Relaxed structures: amorphous Ge44Sb20As6Te30

A learned potential made each cell by melting and quenching, and DFT then relaxed it at 0 K.

A cell of the glass, with its volume free (6 As, 44 Ge, 20 Sb and 30 Te atoms), relaxed in r2SCAN+rVV10:
100
Lattice="14.3297 0 0 0 14.3297 0 0 0 14.3297" pbc="T T T"
Sb 10.241 7.318 0.327
Ge 3.326 5.891 0.534
Ge 2.522 2.249 0.655
As 11.494 5.027 0.868
Ge 7.527 6.569 0.971
Ge 9.599 3.539 1.083
Te 6.857 13.14 1.102
Ge 13.452 9.811 1.213
Sb 3.092 13.963 1.154
Ge 6.006 3.056 1.384
Te 11.368 11.569 1.445
Te 0.096 2.627 1.618
Sb 2.528 8.11 1.727
Ge 3.779 3.903 1.942
As 4.737 9.626 1.875
Te 10.805 1.395 2.077
Ge 7.667 4.505 2.341
Ge 13.399 13.074 2.522
Ge 6.49 0.943 2.567
Ge 6.568 8.116 2.643
Te 13.911 6.652 3.025
Ge 10.767 8.921 3.118
Ge 11.738 5.235 3.277
Ge 14.196 10.75 3.394
Ge 8.755 0.762 3.578
Ge 8.329 9.592 3.648
Sb 6.843 11.797 3.584
Ge 2.574 0.276 3.704
Ge 1.081 2.281 4.027
Ge 2.037 6.526 4.001
Ge 2.294 10.233 4.029
Ge 2.872 4.07 4.29
As 9.244 12.775 4.261
Te 5.244 6.721 4.429
Ge 4.89 0.866 4.472
Te 9.953 6.691 4.516
Ge 11.58 3.129 4.597
Sb 7.23 4.622 5.053
Te 12.371 9.912 5.109
Ge 13.41 1.66 5.429
Te 12.678 13.495 5.375
Ge 4.941 3.138 5.466
Te 2.315 12.626 5.524
Te 9.248 2.35 5.645
Te 1.9 8.311 5.988
As 7.476 9.403 5.996
Sb 5.126 13.239 6.303
Ge 4.665 8.453 6.529
As 8.609 13.426 6.555
Te 12.326 4.826 6.754
Sb 8.316 7.18 7.446
Ge 8.025 11.222 7.503
Ge 11.01 13.187 7.59
Ge 13.137 2.531 7.713
Te 2.132 4.303 7.774
Ge 4.382 2.932 7.91
Te 1.458 0.244 8.341
Sb 10.976 7.897 8.315
Te 10.847 1.443 8.637
Te 3.639 10.751 8.619
Sb 4.341 0.359 8.748
Sb 4.317 6.849 8.799
Te 7.461 0.61 9.114
Ge 11.034 5.312 9.173
Ge 6.208 10.712 9.185
Te 8.174 4.393 9.271
Sb 0.691 7.321 9.32
Ge 5.593 4.507 9.416
Sb 0.484 2.906 9.746
Te 6.736 8.118 9.746
Te 9.606 11.373 9.732
As 13.847 9.668 9.975
Te 13.248 13.004 10.332
Te 13.388 5.448 10.662
Sb 9.878 8.675 10.805
Ge 2.574 11.658 10.908
Ge 1.409 14.013 11.042
Ge 11.665 0.678 11.102
Ge 7.037 11.601 11.369
Ge 7.41 14.027 11.46
Sb 2.504 7.404 11.596
Ge 12.26 9.278 11.806
Ge 1.219 9.81 11.77
Ge 4.946 4.286 11.88
Te 9.243 6.008 12.263
Sb 2.542 2.999 12.371
Te 12.699 2.53 12.519
Te 5.317 0.731 12.648
Sb 9.213 3.11 12.748
Te 4.501 11.64 12.697
Sb 12.2 11.788 12.798
Te 9.669 14.192 12.792
Ge 6.537 2.992 13.279
Sb 1.159 5.382 13.303
Sb 5.453 6.53 13.388
Te 7.932 10.186 13.417
Ge 0.27 11.024 13.733
Sb 13.102 7.754 13.821
Ge 5.415 9.317 13.807
Te 0.564 13.578 14.278

A cell of the glass, with its volume free (6 As, 44 Ge, 20 Sb and 30 Te atoms), relaxed in r2SCAN+rVV10:
100
Lattice="14.3463 0 0 0 14.3463 0 0 0 14.3463" pbc="T T T"
Te 11.798 5.734 0.12
Te 1.833 11.964 0.103
Ge 6.813 10.359 0.22
Ge 6.656 1.297 0.341
Ge 12.42 8.267 0.337
Te 8.335 8.158 0.544
Ge 0.797 4.618 0.584
As 9.1 1.005 1.009
Ge 9.958 11.71 1.171
Te 4.58 9.151 1.297
Te 13.942 0.959 1.841
Te 14.116 9.164 2.055
Te 3.167 0.928 2.286
Te 7.742 11.681 2.447
Sb 5.56 2.356 2.529
Ge 11.804 4.671 2.526
As 11.956 12.284 2.517
Ge 1.43 2.944 2.577
Sb 4.029 11.574 2.862
Ge 12.092 2.272 3.106
Te 9.374 5.061 3.318
Te 3.62 5.24 3.322
Ge 9.944 1.151 3.449
Te 10.128 8.44 3.616
Ge 12.153 10.08 3.562
Te 13.845 5.659 3.872
Te 1.555 11.168 4.242
Sb 0.765 13.896 4.342
Te 6.44 0.395 4.387
Ge 10.909 13.423 4.421
Te 2.603 7.444 4.664
Te 5.713 10.513 4.971
Ge 0.976 2.991 5.136
Sb 8.969 2.936 5.284
Te 6.765 6.211 5.333
Ge 12.984 2.068 5.415
Ge 4.867 4.397 5.509
Ge 4.961 8.106 5.755
Ge 11.174 7.832 5.934
Te 9.266 12.028 5.924
As 12.844 13.975 5.915
Ge 5.222 1.968 6.123
Ge 12.412 5.708 6.052
Te 12.969 9.822 6.061
Te 2.688 1.138 6.394
Ge 11.315 3.509 6.526
Ge 1.216 4.297 7.25
Te 2.43 9.535 7.385
Te 8.686 0.786 7.741
Te 3.631 5.205 7.694
As 14.109 6.225 7.75
Ge 11.06 11.391 7.753
Sb 9.46 7.434 7.903
Sb 4.022 12.592 8.104
Ge 6.424 1.767 8.309
Sb 6.372 10.81 8.449
Sb 4.769 8.352 8.492
Ge 9.152 9.935 8.822
Ge 11.301 3.415 8.977
Te 0.053 0.608 9.131
Sb 6.78 4.421 9.095
Ge 1.431 2.876 9.31
Te 0.699 10.382 9.339
Ge 12.864 5.205 9.64
Ge 5.015 0.2 9.657
Sb 10.645 13.525 9.741
Sb 11.4 7.404 10.089
Ge 12.103 1.385 10.16
Ge 9.214 4.033 10.167
Ge 2.722 11.791 10.347
Ge 3.442 1.94 10.486
Sb 7.31 7.236 10.604
Sb 2.085 6.552 10.857
Ge 0.436 4.416 11.022
Ge 5.156 3.587 11.057
Sb 12.435 11.839 11.311
As 3.981 9.931 11.363
Sb 6.518 10.771 11.363
Ge 6.441 13.467 11.482
As 9.543 6.1 11.587
Ge 8.846 14.181 11.668
Te 9.979 10.393 11.799
Ge 8.872 2.31 11.88
Sb 1.195 13.321 11.97
Ge 4.174 5.539 12.096
Te 13.636 8.666 12.425
Ge 12.513 1.661 12.627
Ge 6.724 2.919 12.84
Sb 2.556 1.379 12.929
Ge 5.919 7.075 12.94
Ge 0.281 2.942 13.037
Sb 1.54 7.451 13.551
Ge 2.95 9.786 13.589
Sb 12.562 13.527 13.618
Sb 10.444 2.877 13.922
Te 5.407 13.506 13.891
Ge 9.899 13.491 13.852
Te 7.228 5.055 14.209
Te 3.432 4.284 14.31
Ge 10.364 9.593 14.331

A cell of the glass, with its volume free (6 As, 44 Ge, 20 Sb and 30 Te atoms), relaxed in r2SCAN+rVV10:
100
Lattice="14.3053 0 0 0 14.3053 0 0 0 14.3053" pbc="T T T"
Sb 12.634 1.389 0.193
Sb 12.633 5.433 0.332
Te 13.826 13.105 0.494
Ge 7.055 4.206 0.564
As 14.177 9.499 0.589
Ge 3.74 12.317 0.556
Ge 0.421 7.053 0.664
As 10.802 7.348 0.702
Ge 2.143 1.281 1.236
Te 4.557 4.243 1.283
Te 5.921 13.526 1.287
Te 3.946 8.512 1.577
Te 9.028 4.26 2.296
Ge 4.177 1.912 2.531
Te 8.241 8.399 2.478
Te 2.316 12.259 2.843
Te 1.433 6.335 2.937
Sb 6.041 10.138 2.866
Te 12.644 2.136 2.977
Ge 1.758 9.106 3.238
Sb 11.953 9.943 3.248
Sb 11.828 12.861 3.173
Ge 0.782 1.079 3.422
Sb 9.563 0.378 3.478
Te 12.358 6.342 4.001
Te 2.295 3.152 4.222
Te 7.998 12.318 4.19
Sb 5.167 5.992 4.301
Ge 7.465 4.589 4.37
Sb 6.465 2.07 4.478
Ge 9.741 9.234 4.542
Ge 5.714 8.546 5.038
Ge 3.892 11.876 4.956
Ge 5.77 13.551 5.049
Ge 13.184 4.241 5.549
Ge 10.449 7.134 5.562
Ge 12.85 12.761 5.634
Te 3.173 9.287 5.713
Te 13.469 10.201 5.656
Ge 0.559 14.177 5.66
As 9.952 1.198 5.969
Ge 4.227 2.43 5.977
Ge 9.019 5.201 6.137
Ge 9.133 10.933 6.261
Ge 10.878 3.548 6.371
Ge 2.603 13.201 6.682
Ge 7.617 1.427 6.869
Te 4.624 4.885 6.862
Te 1.068 6.867 7.104
Te 7.218 9.247 7.102
Te 0.167 1.792 7.421
Sb 10.963 13.401 7.401
As 6.424 13.58 7.465
As 13.307 5.44 7.849
Ge 11.557 7.182 7.786
Sb 4.209 0.675 8.168
Sb 7.575 5.537 8.329
Sb 4.308 10.688 8.373
As 1.766 11.645 8.457
Ge 10.75 2.828 8.753
Te 12.68 9.27 9.082
Sb 8.07 2.743 9.189
Sb 12.463 0.829 9.252
Ge 9.837 6.438 9.355
Ge 1.321 8.305 9.378
Te 4.161 8.149 9.701
Sb 10.364 11.513 9.793
Ge 2.877 13.27 9.983
Te 2.123 3.704 10.219
Te 8.72 13.879 10.29
Ge 11.092 4.646 10.365
Sb 8.133 9.939 10.733
Ge 1.209 6.158 10.812
Te 5.045 11.88 10.96
Ge 9.757 7.937 11.197
Ge 0.156 2.19 11.385
Te 5.75 5.141 11.629
Ge 12.136 8.423 11.562
Ge 1.22 14.157 11.61
Sb 13.028 5.881 11.756
Ge 10.707 0.496 11.903
Ge 5.282 9.268 11.988
Ge 11.488 12.388 12.094
Ge 13.98 12.318 12.254
Te 4.598 1.239 12.381
Sb 1.072 9.916 12.541
Sb 7.357 2.604 12.685
Te 9.913 4.11 12.702
Ge 3.527 3.795 12.782
Ge 7.076 13.321 13.065
Te 2.354 6.712 13.171
Ge 9.25 6.665 13.191
Te 8.186 10.711 13.502
Ge 2.627 14.151 13.634
Ge 3.577 10.119 13.699
Sb 6.684 6.682 13.872
Ge 11.897 9.305 13.932
Te 0.742 3.034 14.128
Te 9.07 0.554 14.184
Ge 10.677 11.492 14.303

A cell of the glass, with its volume free (6 As, 44 Ge, 20 Sb and 30 Te atoms), relaxed in r2SCAN+rVV10:
100
Lattice="14.3166 0 0 0 14.3166 0 0 0 14.3166" pbc="T T T"
Ge 4.636 0.126 0.089
Te 7.195 0.309 0.077
Sb 13.295 3.493 0.112
Ge 8.247 12.218 0.106
Ge 5.996 7.253 0.243
Ge 13.145 8.68 0.167
Ge 3.575 2.382 0.288
As 2.085 6.502 0.548
As 11.151 10.074 0.524
Sb 4.947 9.67 0.616
Te 9.503 3.033 0.753
Te 1.287 1.163 0.859
Sb 0.69 11.871 1.746
As 5.295 3.228 1.905
Ge 0.34 7.666 1.855
Te 11.474 14.018 1.94
Te 3.895 12.849 2.05
Ge 5.281 5.744 2.136
Ge 12.374 11.452 2.123
Te 11.08 6.388 2.369
Ge 8.131 11.711 2.539
Te 8.496 9.142 2.714
Ge 3.784 9.055 2.926
Ge 1.399 9.607 2.982
Sb 13.676 5.519 3.116
Ge 9.898 3.985 3.357
As 3.437 6.681 3.521
Ge 5.95 12.172 3.508
Te 7.442 5.585 3.726
Ge 9.469 13.567 3.689
Te 1.676 3.311 3.82
Te 7.958 1.411 4.062
Ge 4.281 3.161 4.176
Te 12.102 2.355 4.278
Te 11.705 10.429 4.443
Ge 4.992 10.263 4.715
Te 14.25 13.782 4.69
Ge 8.275 7.832 5.023
Te 3.818 0.729 5.133
Ge 6.187 14.035 5.065
Ge 1.095 10.025 5.351
Ge 13.24 6.546 5.549
Ge 4.433 6.693 5.799
Ge 13.621 11.548 5.896
Ge 10.737 6.965 6.131
Ge 6.122 8.559 6.069
Sb 10.669 13.374 6.109
Ge 1.359 3.042 6.384
Sb 5.46 4.301 6.424
Sb 3.191 11.238 6.437
Ge 0.514 8.074 6.642
Te 8.722 11.234 6.613
Ge 11.982 3.115 6.749
Ge 0.413 0.817 6.927
Te 9.795 4.571 6.933
As 13.86 4.649 6.962
Ge 7.176 13.324 7.195
Ge 2.685 7.28 7.494
Sb 8.98 0.891 7.758
Ge 2.381 13.816 7.781
Ge 3.295 3.532 7.879
As 12.698 1.28 8.316
Ge 13.509 9.184 8.448
Ge 3.525 9.403 8.397
Ge 12.94 11.667 8.362
Te 11.149 7.959 8.626
Sb 6.192 9.158 8.696
Te 6.409 6.052 8.791
Ge 10.304 10.988 8.936
Te 5.671 12.245 9.015
Sb 3.832 1.275 9.269
Sb 2.547 5.56 9.499
Ge 7.617 3.671 9.578
Sb 13.981 5.298 9.551
Te 1.02 12.379 9.65
Ge 13.996 2.645 10.04
Te 9.61 13.641 10.075
Ge 2.594 10.309 10.524
Te 0.512 8.584 10.652
Ge 1.868 1.849 10.981
Ge 6.994 13.476 11.136
Te 9.558 4.827 11.164
Ge 8.077 7.221 11.339
Sb 9.522 9.819 11.339
Te 6.343 2.628 11.69
Te 12.446 2.04 12.119
Te 5.346 6.741 12.065
Sb 3.151 3.79 12.336
Sb 7.117 10.971 12.35
Te 3.717 13.122 12.374
Te 12.134 7.315 12.556
Sb 11.791 11.374 12.59
Sb 1.026 14.202 12.636
Sb 0.679 5.242 12.934
Ge 7.836 4.341 13.235
Sb 2.957 8.475 13.207
Te 0.622 10.508 13.525
Sb 10.358 13.663 13.578
Te 8.602 7.161 14.086
Ge 11.112 5.205 14.208

A cell of the glass, with its volume free (6 As, 44 Ge, 20 Sb and 30 Te atoms), relaxed in r2SCAN+rVV10:
100
Lattice="14.22 0 0 0 14.22 0 0 0 14.22" pbc="T T T"
Te 5.431 5.4 0.089
Te 10.73 10.377 0.125
Ge 12.253 12.678 0.099
Te 5.616 11.507 0.253
Ge 4.697 1.533 0.517
Sb 7.237 2.408 0.471
As 8.391 14.128 0.614
As 13.219 7.569 1.074
Sb 1.121 5.888 1.459
Ge 4.799 13.551 1.679
Ge 0.86 2.341 1.857
Ge 0.081 9.606 1.887
Ge 3.489 7.34 2.048
Te 2.31 12.694 2.047
Ge 9.357 6.399 2.134
Te 3.414 3.094 2.331
Sb 8.769 10.786 2.295
Te 7.511 8.201 2.507
Ge 11.449 7.579 2.799
Sb 12.285 13.391 2.767
Ge 0.532 0.184 3.009
Sb 11.111 2.527 3.014
Ge 7.136 2.918 3.185
Te 13.6 3.855 3.434
As 2.001 8.907 3.398
Ge 12.965 10.926 3.492
Ge 9.135 4.369 3.58
Sb 8.293 0.574 3.741
Ge 10.789 9.768 3.735
Ge 6.024 13.44 3.853
Te 5.019 6.226 4.354
Te 6.601 11.033 4.7
Ge 5.057 3.441 4.775
Sb 2.814 11.128 4.768
As 1.058 7.31 5.01
Te 12.031 6.322 5.078
Te 4.286 0.363 5.426
Te 0.71 0.833 5.536
Ge 0.2 11.085 5.463
Ge 11.39 13.334 5.5
Te 10.984 1.761 5.907
Sb 9.406 5.514 6.013
Ge 10.041 9.478 6.062
Ge 8.427 0.905 6.375
Ge 3.203 6.631 6.363
Te 2.752 3.772 6.531
Ge 0.083 8.945 6.608
Ge 13.607 13.085 6.608
Sb 7.899 8.129 6.924
Te 7.135 3.156 7.006
Ge 11.984 8.269 6.973
Ge 10.082 11.759 6.983
Te 3.707 9.634 7.068
Te 13.968 4.114 7.442
Sb 7.449 12.53 7.36
Ge 11.311 4.636 8.026
Sb 4.698 13.801 8.228
Sb 5.47 6.089 8.531
Ge 1.561 9.192 8.504
Ge 10.823 0.594 8.804
Ge 5.442 2.197 8.841
Te 11.656 11.013 8.947
Ge 3.711 3.992 9.032
As 11.58 6.975 9.035
Te 6.597 10.144 8.961
Ge 14.157 13.128 9.048
Te 1.852 0.902 9.13
Ge 1.869 6.903 9.411
Ge 9.162 7.485 9.382
Te 8.588 13.634 9.793
Ge 0.918 11.019 10.048
Te 10.433 2.998 10.07
Sb 0.419 3.763 10.138
Sb 7.774 5.291 10.12
Te 4.25 7.635 10.572
As 12.309 13.808 10.577
Ge 8.519 9.537 10.666
Ge 12.8 2.031 11.133
Te 3.21 11.788 11.137
Ge 6.103 13.951 11.069
Sb 6.503 2.342 11.36
Ge 0.384 7.341 11.428
Ge 2.772 0.164 11.53
Ge 12.86 5.58 11.461
Sb 13.465 9.725 11.809
Sb 9.637 11.733 11.854
Sb 3.655 5.139 12.092
Sb 10.852 7.196 12.167
Ge 3.988 2.215 12.38
Ge 7.297 6.225 12.639
Te 7.33 8.794 12.897
Te 0.642 0.419 13.045
Ge 7.332 12.868 12.986
Ge 1.841 6.789 13.291
Te 12.713 3.667 13.396
Te 10.572 0.479 13.526
Ge 1.115 3.08 13.683
Te 3.165 9.032 13.835
Te 9.504 5.298 13.862
Sb 0.951 10.858 13.861

A cell of the glass, with its volume free (6 As, 44 Ge, 20 Sb and 30 Te atoms), relaxed in r2SCAN+rVV10:
100
Lattice="14.315 0 0 0 14.315 0 0 0 14.315" pbc="T T T"
Ge 2.314 10.481 0.151
Te 2.171 13.95 0.529
Te 5.069 2.557 0.727
Sb 12.76 8.364 0.682
Sb 12.805 2.462 0.842
As 5.667 10.143 0.828
Te 2.163 7.831 0.9
Ge 10.273 9.468 1.05
Ge 8.129 6.523 1.308
Sb 5.055 7.556 1.299
Te 10.751 12.042 1.357
Ge 10.271 3.421 1.717
Sb 13.739 4.998 2.051
Ge 8.425 13.067 2.449
Te 10.55 5.948 2.462
Te 2.308 4.75 2.551
Ge 7.171 10.852 2.714
Te 1.85 11.008 2.792
Ge 4.059 12.761 3.162
Te 13.324 0.106 3.254
Te 9.017 9.02 3.411
As 12.549 11.25 3.427
Ge 2.267 2.062 3.531
Te 13.094 8.615 3.536
Ge 1.706 8.446 3.602
As 9.602 1.981 3.693
Te 6.455 4.386 3.852
Te 6.16 0.345 4.104
Ge 4.652 2.502 4.384
Ge 11.915 1.913 4.526
Ge 5.427 11.079 4.487
Te 13.155 4.273 4.796
Ge 10.614 10.752 4.909
Ge 0.26 12.665 4.898
Te 4.313 8.764 5.14
Sb 9.212 12.964 5.104
Te 2.67 13.817 5.251
Ge 8.404 3.361 5.363
Ge 6.748 7.52 5.532
Sb 1.368 2.881 6.015
Sb 2.608 5.495 6.106
Te 9.416 5.679 6.187
Sb 6.985 11.829 6.542
Te 0.309 6.91 6.812
Ge 5.817 0.178 6.86
Sb 11.74 9.506 7.007
Te 4.27 2.618 7.052
Ge 13.657 13.456 7.097
Te 12.243 1.446 7.153
Ge 7.833 1.763 7.234
Ge 7.355 9.285 7.254
Sb 6.42 5.683 7.587
Sb 1.549 9.372 7.762
Ge 11.988 11.945 8.078
As 9.643 12.647 8.188
Ge 9.903 0.756 8.283
As 3.86 5.867 8.525
Ge 9.493 9.277 8.462
Te 3.289 12.089 8.487
Sb 10.832 5.224 8.617
Ge 1.218 13.77 8.794
Ge 3.687 8.296 9.169
Sb 6.893 3.157 9.343
Te 13.99 4.117 9.287
Ge 6.073 9.129 9.374
Sb 2.365 1.819 9.695
Ge 9.494 7.244 9.793
Ge 7.056 6.906 9.889
Te 14.155 8.993 10.069
Ge 9.103 11.107 10.107
Te 6.572 0.324 10.322
Ge 12.923 11.303 10.284
Ge 9.37 3.73 10.356
Ge 10.631 1.646 10.481
Ge 1.131 6.054 10.677
Ge 12.934 2.427 10.933
Sb 3.463 4.515 10.953
As 6.713 10.965 11.018
Ge 4.056 0.368 11.267
Sb 3.426 12.015 11.338
Sb 0.562 12.919 11.292
Ge 0.627 1.263 11.719
Te 2.973 8.35 11.765
Sb 6.128 5.344 11.861
Te 10.961 10.832 11.94
Sb 10.756 7.423 12.13
Ge 10.126 4.823 12.48
Te 10.195 0.323 12.664
Ge 7.615 1.155 12.809
Ge 12.36 3.803 12.887
Ge 5.255 7.604 12.896
Ge 6.872 9.458 13.037
Te 14.284 5.599 13.086
Ge 4.393 0.43 13.733
Ge 8.823 8.172 13.799
Te 13.942 10.688 13.971
Ge 1.038 1.889 14.079
Sb 2.804 3.981 14.078
Te 6.531 13.286 14.053
Te 8.287 4.139 14.279
